Relaxed surfaces of MgMo3F20 (P-3)

Miller indices refer to the conventional cell with roughly a = 5.0 Å, c = 15.0 Å. A slab's termination, or an adsorbate's site, needn't be the most stable one. Unless it was free, the lattice is the bulk crystal's, which may come from another functional.

A (0001) slab (20 F, 1 Mg and 3 Mo atoms), relaxed in r2SCAN+rVV10+U with the first 9 atoms held:
24
Lattice="5.2427 0 0 -2.6214 4.5404 0 0 0 26.3356" pbc="T T F"
Mg 0 0 11.524
F 1.681 0.418 12.567
F 4.04 1.247 12.567
F 2.142 2.875 12.567
Mo 2.621 1.513 13.915
F 0.856 1.761 14.299
F -1.524 2.918 14.299
F 0.668 4.401 14.299
F 2.621 1.513 15.759
F 0 3.027 7.293
F 1.954 0.141 8.747
F 4.144 1.621 8.747
F 1.767 2.778 8.747
Mo 0 3.027 9.132
F 0.478 1.664 10.479
F -1.419 3.295 10.479
F 0.941 4.122 10.479
F -0.344 1.445 17.121
F 1.542 3.52 17.121
F -1.198 4.116 17.121
Mo 0 0 18.187
F 3.778 0.306 19.239
F 0.998 1.116 19.239
F 3.089 3.119 19.239

A (0001) slab (40 F, 2 Mg and 6 Mo atoms), relaxed in r2SCAN+rVV10+U with the first 28 atoms held:
48
Lattice="5.2427 0 0 -2.6214 4.5404 0 0 0 39.2533" pbc="T T F"
F 1.681 0.418 12.567
F 4.04 1.247 12.567
F 2.142 2.875 12.567
Mo 2.621 1.513 13.915
F 0.856 1.761 14.299
F -1.524 2.918 14.299
F 0.668 4.401 14.299
F 2.621 1.513 15.759
F -0.119 1.482 16.921
F 1.398 3.696 16.921
F -1.279 3.903 16.921
Mo 0 0 17.983
F 3.9 0.637 19.046
F 1.223 0.844 19.046
F 2.741 3.059 19.046
F 0 3.027 20.208
F 1.953 0.139 21.667
F 4.146 1.622 21.667
F 1.765 2.779 21.667
Mo 0 3.027 22.052
F 0.479 1.665 23.399
F -1.419 3.293 23.399
F 0.94 4.123 23.399
Mg 0 0 24.442
F 1.681 0.418 25.485
F 4.04 1.247 25.485
F 2.142 2.875 25.485
Mo 2.621 1.513 26.833
F 0 3.027 7.297
F 1.954 0.141 8.751
F 4.143 1.622 8.751
F 1.767 2.777 8.751
Mo 0 3.027 9.135
F 0.478 1.664 10.482
F -1.419 3.294 10.482
F 0.941 4.122 10.482
Mg 0 0 11.525
F 0.855 1.758 27.222
F -1.526 2.921 27.222
F 0.671 4.401 27.222
F 2.621 1.513 28.671
F -0.345 1.445 30.035
F 1.542 3.519 30.035
F -1.197 4.116 30.035
Mo 0 0 31.101
F 3.778 0.308 32.153
F 0.999 1.115 32.153
F 3.087 3.118 32.153
